Relaxed surfaces of AsS2Sc4 (Pnma)

Miller indices refer to the conventional cell with roughly a = 11.1 Å, b = 3.7 Å, c = 12.9 Å. A slab's termination, or an adsorbate's site, needn't be the most stable one. Unless it was free, the lattice is the bulk crystal's, which may come from another functional.

A (114) slab (20 As, 40 S and 80 Sc atoms), relaxed in r2SCAN with the first 50 atoms held:
140
Lattice="11.4544 0 0 4.7503 19.2783 0 0 0 26.7836" pbc="T T F"
Sc 9.994 11.52 11.224
Sc 2.265 1.788 11.312
As 12.728 10.335 11.329
S 4.713 8.929 11.547
Sc 6.604 10.705 11.521
Sc 12.925 13.053 11.457
Sc 6.949 15.933 11.536
S 7.178 18.505 11.526
Sc 9.935 14.707 11.72
As 7.595 13.227 11.836
Sc 3.511 4.654 12.113
Sc 2.426 7.995 12.264
As 14.548 18.7 12.541
Sc 12.208 17.22 12.657
S 1.225 3.72 12.829
Sc 15.193 15.994 12.841
Sc 10.788 1.944 12.855
S 3.511 13.422 12.851
Sc 9.217 18.874 12.92
As 4.664 2.314 13.048
Sc 3.673 10.861 13.065
Sc 7.399 1.13 13.152
S 11.034 12.939 13.229
S 8.748 3.318 13.293
Sc 6.497 4.409 13.329
Sc 9.708 5.71 13.455
S 7.456 6.801 13.491
Sc 8.806 8.99 13.631
S 9.921 16.459 13.554
As 11.541 7.805 13.735
Sc 5.828 18.537 13.719
Sc 5.417 8.175 13.928
Sc 11.738 10.523 13.864
Sc 5.762 13.404 13.943
S 5.99 15.976 13.933
S 3.525 6.399 13.954
Sc 8.747 12.177 14.126
As 6.407 10.698 14.243
Sc 2.324 2.124 14.52
Sc 12.693 5.465 14.67
As 13.36 16.17 14.948
Sc 11.02 14.691 15.064
S 11.492 1.19 15.236
Sc 14.006 13.464 15.248
S 13.777 10.892 15.258
Sc 8.03 16.344 15.327
Sc 14.351 18.693 15.262
Sc 2.485 8.331 15.472
As 8.227 19.062 15.455
Sc 10.961 17.878 15.559
Sc 4.862 13.154 7.621
As 12.186 4.453 7.69
Sc 9.812 3.121 7.929
S 6.08 18.428 7.956
S 3.038 8.984 8.057
Sc 1.309 1.708 8.233
Sc 6.87 4.777 8.236
Sc 13.011 6.985 8.235
As 7.192 7.399 8.21
S 10.905 8.357 8.32
Sc 6.161 15.895 8.38
Sc 9.676 6.111 8.458
S 9.884 11.792 8.477
S 13.701 17.968 8.562
S 7.53 2.339 8.694
Sc 8.685 9.549 8.726
Sc 12.171 10.543 8.733
As 13.895 12.844 8.848
S 3.666 1.727 8.965
Sc 3.341 4.25 9.011
Sc 11.212 13.907 8.983
Sc 14.169 15.552 9.017
S 5.994 11.419 9.067
Sc 7.854 13.226 9.158
Sc 11.355 17.112 9.241
As 8.89 15.791 9.26
Sc 8.238 18.514 9.345
Sc 4.65 7.276 9.385
Sc 3.662 10.583 9.86
Sc 8.586 0.513 10.2
As 10.943 1.957 10.156
Sc 4.88 18.476 10.301
S 2.458 6.244 10.436
Sc 5.633 2.15 10.476
Sc 11.937 4.5 10.459
S 4.701 15.928 10.469
As 5.804 4.893 10.654
Sc 4.905 13.378 10.694
Sc 8.568 3.713 10.769
S 9.887 5.884 10.945
Sc 7.608 6.982 10.937
S 12.277 15.452 10.857
Sc 10.878 8.222 11.012
S 11.021 18.93 11.015
S 8.652 9.338 11.164
S 7.553 0.782 15.619
Sc 5.327 1.897 15.772
Sc 8.597 3.138 15.847
S 6.318 4.236 15.838
S 9.934 10.468 15.768
S 8.678 13.945 15.926
Sc 7.636 6.406 16.014
As 10.401 5.226 16.13
Sc 4.596 16.019 16.09
S 2.293 3.875 16.348
Sc 4.268 5.62 16.324
Sc 10.571 7.969 16.308
S 4.799 13.47 16.314
Sc 4.62 10.921 16.482
As 5.262 8.162 16.628
Sc 7.619 9.606 16.584
Sc 5.838 18.815 16.924
Sc 11.555 2.843 17.399
Sc 12.717 10.884 17.438
Sc 9.6 12.286 17.542
As 12.065 13.606 17.524
Sc 13.101 16.171 17.625
S 14.961 17.979 17.716
Sc 12.863 5.87 17.773
S 12.539 8.392 17.818
Sc 6.786 13.846 17.767
Sc 9.743 15.491 17.801
As 7.06 16.553 17.936
Sc 7.52 0.57 18.058
S 8.675 7.781 18.089
Sc 8.784 18.854 18.051
S 7.254 11.429 18.221
Sc 6.528 4.009 18.326
S 11.071 17.605 18.306
Sc 3.339 13.503 18.403
S 5.299 1.762 18.464
Sc 3.194 3.134 18.548
Sc 9.335 5.342 18.548
As 9.012 2.72 18.573
Sc 3.441 8.411 18.551
S 1.712 1.135 18.727
S 3.421 10.97 18.827
Sc 6.393 6.998 18.854
As 4.019 5.666 19.094
Sc 4.639 16.243 19.162

A (102) slab (8 As, 16 S and 32 Sc atoms), relaxed in r2SCAN with the first 18 atoms held:
56
Lattice="3.6882 0 0 0 25.4357 0 0 0 25.6869" pbc="T T F"
Sc 0.922 7.968 11.352
S 2.766 3.656 11.616
S 2.766 16.262 11.616
Sc 2.766 19.892 11.7
Sc 0.922 11.356 11.868
S 2.766 9.558 12.18
S 2.766 22.326 12.279
Sc 2.766 24.823 12.327
Sc 0.922 2.133 12.572
Sc 2.766 14.055 13.115
Sc 0.922 16.801 13.36
S 0.922 19.299 13.408
S 0.922 6.631 13.507
Sc 2.766 4.832 13.819
Sc 0.922 21.733 13.987
S 0.922 12.533 14.071
S 0.922 25.362 14.07
Sc 2.766 8.22 14.335
Sc 2.766 4.98 7.637
S 0.922 10.156 7.594
Sc 0.922 7.663 7.814
S 0.922 22.759 7.778
S 0.922 3.291 8.295
Sc 2.766 21.06 8.326
Sc 0.922 12.438 8.446
S 0.922 15.884 8.388
Sc 2.766 24.299 8.695
Sc 2.766 17.392 9.297
Sc 2.766 9.936 9.452
As 2.766 6.909 9.63
As 0.922 19.549 9.628
Sc 2.766 2.05 9.664
Sc 0.922 4.912 10.331
As 0.922 0.035 10.394
As 2.766 12.721 10.382
Sc 0.922 22.441 10.493
Sc 0.922 14.778 10.607
Sc 2.766 1.411 15.08
Sc 2.766 19.184 15.194
As 0.922 3.468 15.305
As 2.766 16.154 15.292
Sc 2.766 11.277 15.356
Sc 0.922 14.138 16.023
As 0.922 9.28 16.057
As 2.766 22.075 16.059
Sc 0.922 6.252 16.235
Sc 0.922 24.233 16.39
Sc 0.922 17.326 16.992
Sc 2.766 3.75 17.241
S 2.766 0.304 17.299
S 2.766 12.898 17.392
Sc 0.922 20.564 17.361
Sc 2.766 8.525 17.873
S 2.766 18.866 17.909
Sc 0.922 11.209 18.05
S 2.766 6.033 18.093

A (302) slab (16 As, 32 S and 64 Sc atoms), relaxed in r2SCAN:
112
Lattice="3.6882 0 0 0 45.382 0 0 0 27.5365" pbc="T T F"
Sc 0.922 31.97 7.475
Sc 2.766 8.799 7.739
Sc 0.922 11.804 7.805
Sc 0.922 5.51 8.062
Sc 2.766 24.599 8.09
Sc 2.766 28.485 8.362
S 2.766 22.204 8.514
S 2.766 33.318 8.528
S 2.766 0.019 8.739
As 0.922 26.51 8.793
S 0.922 18.172 9.012
S 0.922 30.116 9.032
S 0.922 7.742 9.109
As 0.922 14.346 9.149
S 0.922 41.073 9.08
Sc 0.922 1.712 9.24
As 2.766 3.895 9.158
S 2.766 10.814 9.197
Sc 0.922 43.684 9.163
Sc 2.766 19.878 9.292
Sc 2.766 16.347 9.418
As 2.766 36.835 9.456
Sc 0.922 34.871 9.713
Sc 0.922 38.637 10.116
Sc 2.766 31.364 10.294
Sc 0.922 22.412 10.422
Sc 2.766 6.598 10.494
Sc 2.766 12.919 10.464
Sc 0.922 9.771 10.64
Sc 2.766 41.602 10.714
Sc 2.766 25.805 10.798
Sc 0.922 28.628 11.068
Sc 0.922 4.095 11.195
Sc 2.766 45.188 11.366
Sc 0.922 18.625 11.732
S 0.922 1.61 11.868
S 2.766 16.829 11.874
As 2.766 20.839 11.927
S 0.922 24.425 11.936
S 2.766 39.398 11.9
Sc 0.922 15.046 11.988
As 0.922 43.305 11.999
S 0.922 12.183 12.163
S 0.922 34.94 12.244
Sc 2.766 36.745 12.223
As 0.922 31.203 12.447
S 2.766 27.626 12.528
As 2.766 8.622 12.557
Sc 2.766 33.243 12.84
S 2.766 4.886 12.854
Sc 0.922 6.726 13.203
Sc 2.766 23.432 13.415
Sc 2.766 2.42 13.545
Sc 0.922 26.26 13.647
Sc 0.922 38.97 13.707
Sc 0.922 10.232 13.786
Sc 2.766 13.112 13.75
Sc 2.766 29.757 13.829
Sc 2.766 42.466 13.89
Sc 0.922 20.925 13.991
Sc 0.922 45.294 14.121
Sc 2.766 16.618 14.333
S 0.922 18.458 14.683
Sc 0.922 35.483 14.696
As 0.922 14.723 14.979
S 0.922 41.1 15.008
As 2.766 37.523 15.089
Sc 0.922 31.981 15.314
S 2.766 33.786 15.292
S 2.766 11.161 15.373
Sc 2.766 8.299 15.549
As 2.766 25.422 15.537
As 0.922 2.505 15.61
S 0.922 29.329 15.636
S 2.766 44.301 15.6
S 0.922 6.516 15.663
S 2.766 21.735 15.668
Sc 2.766 4.72 15.804
Sc 0.922 23.538 16.17
Sc 2.766 19.249 16.342
Sc 2.766 40.098 16.469
Sc 0.922 42.922 16.738
Sc 0.922 27.125 16.822
Sc 2.766 13.573 16.896
Sc 0.922 16.747 17.042
Sc 2.766 0.932 17.115
Sc 0.922 10.426 17.073
Sc 0.922 37.363 17.242
Sc 2.766 30.09 17.421
Sc 2.766 33.855 17.823
Sc 0.922 6.998 18.119
As 0.922 31.891 18.081
Sc 0.922 3.467 18.245
S 0.922 12.53 18.34
Sc 2.766 21.633 18.297
As 2.766 8.998 18.387
S 2.766 15.603 18.427
As 0.922 19.449 18.379
Sc 2.766 25.042 18.373
S 2.766 5.173 18.524
S 2.766 27.653 18.457
S 2.766 38.61 18.505
As 2.766 42.216 18.744
S 0.922 23.326 18.797
S 0.922 1.14 19.022
S 0.922 35.408 19.008
Sc 0.922 40.242 19.175
Sc 0.922 44.127 19.447
Sc 2.766 17.835 19.475
Sc 2.766 11.541 19.731
Sc 0.922 14.546 19.797
Sc 2.766 36.757 20.062

A (211) slab (16 As, 32 S and 64 Sc atoms), relaxed in r2SCAN with the first 42 atoms held:
112
Lattice="13.1154 0 0 2.0744 13.6334 0 0 0 27.5226" pbc="T T F"
S 9.896 5.918 11.568
As 11.375 2.601 11.84
As 12.446 9.413 11.862
S 13.848 5.873 12.028
Sc 8.008 13.497 11.99
Sc 7.38 5.923 12.102
Sc 9.884 8.392 12.128
Sc 9.256 0.819 12.24
S 3.416 8.443 12.202
As 4.818 4.902 12.368
As 5.889 11.714 12.39
S 7.368 8.398 12.662
S 9.974 12.439 13.12
Sc 3.326 12.517 13.074
Sc 3.434 2.698 13.185
Sc 6.913 3.005 13.395
Sc 9.992 4.23 13.536
Sc 2.699 6.332 13.505
S 1.264 1.354 13.65
Sc 13.471 3.862 13.591
Sc 1.719 9.772 13.611
S 13.926 12.279 13.552
Sc 12.491 7.301 13.697
Sc 5.198 9.404 13.666
Sc 8.277 10.629 13.808
Sc 11.756 10.936 14.018
Sc 11.864 1.116 14.128
S 5.216 1.194 14.083
S 7.822 5.236 14.541
As 9.301 1.919 14.812
As 10.372 8.731 14.834
S 11.773 5.191 15
Sc 5.934 12.814 14.962
Sc 5.306 5.241 15.075
Sc 7.809 7.71 15.1
Sc 7.182 0.137 15.212
S 1.342 7.76 15.175
As 2.743 4.22 15.34
As 3.814 11.032 15.363
S 5.294 7.715 15.634
Sc 14.367 11.835 16.047
S 7.9 11.757 16.092
Sc 10.965 4.16 7.776
S 9.364 2.331 8.045
S 11.456 6.595 7.956
Sc 13.866 5.949 8.107
Sc 3.275 8.487 8.05
As 13.347 3.357 8.781
As 14.543 10.008 8.906
S 3.002 6.276 9.065
S 5.398 9.193 9.128
Sc 7.957 0.604 9.213
Sc 9.268 6.699 9.236
Sc 12.093 8.754 9.198
Sc 11.308 1.464 9.433
As 6.976 5.463 9.378
As 8.054 12.471 9.454
S 9.565 9.166 9.634
S 12.009 13.016 10.07
Sc 5.528 13.248 10.165
Sc 5.577 3.453 10.335
Sc 9.005 3.677 10.376
S 2.973 12.956 10.443
S 3.353 2.102 10.521
Sc 12.041 5.065 10.519
Sc 4.868 7.066 10.526
Sc 7.291 10.113 10.595
Sc 2.332 4.481 10.69
Sc 1.476 7.882 10.702
Sc 3.699 10.419 10.672
Sc 10.291 11.297 10.888
Sc 13.878 11.595 10.994
Sc 0.843 1.793 11.117
S 7.297 1.915 11.175
Sc 1.348 2.04 16.196
Sc 4.894 2.385 16.299
Sc 7.883 3.575 16.519
Sc 13.731 5.655 16.453
S 12.328 0.665 16.62
Sc 11.344 3.161 16.556
Sc 10.343 6.584 16.582
Sc 12.767 9.062 16.576
S 11.942 11.526 16.553
Sc 3.109 8.608 16.708
Sc 6.154 9.995 16.813
Sc 9.797 0.365 17.079
S 3.216 0.653 17.112
Sc 9.721 10.428 17.173
S 5.624 4.545 17.587
Sc 3.856 12.282 17.763
As 7.17 1.293 17.893
As 8.346 8.154 17.897
S 9.617 4.609 18.033
Sc 3.119 4.871 17.987
S 12.306 6.985 17.995
Sc 5.875 7.055 18.063
Sc 7.214 13.023 18.075
As 0.657 3.564 18.313
As 1.882 10.379 18.475
Sc 12.28 1.413 19.016
Sc 12.494 11.168 19.039
S 3.541 7.089 19.11
Sc 9.429 2.454 19.236
Sc 14.202 7.859 19.225
S 5.693 11.396 19.174
Sc 11.76 4.896 19.321
Sc 10.8 8.307 19.355
Sc 4.233 9.439 19.476
Sc 9.88 12.958 19.595
S 10.224 0.06 19.726
Sc 7.727 10.092 19.685
S 10.211 10.574 20.059
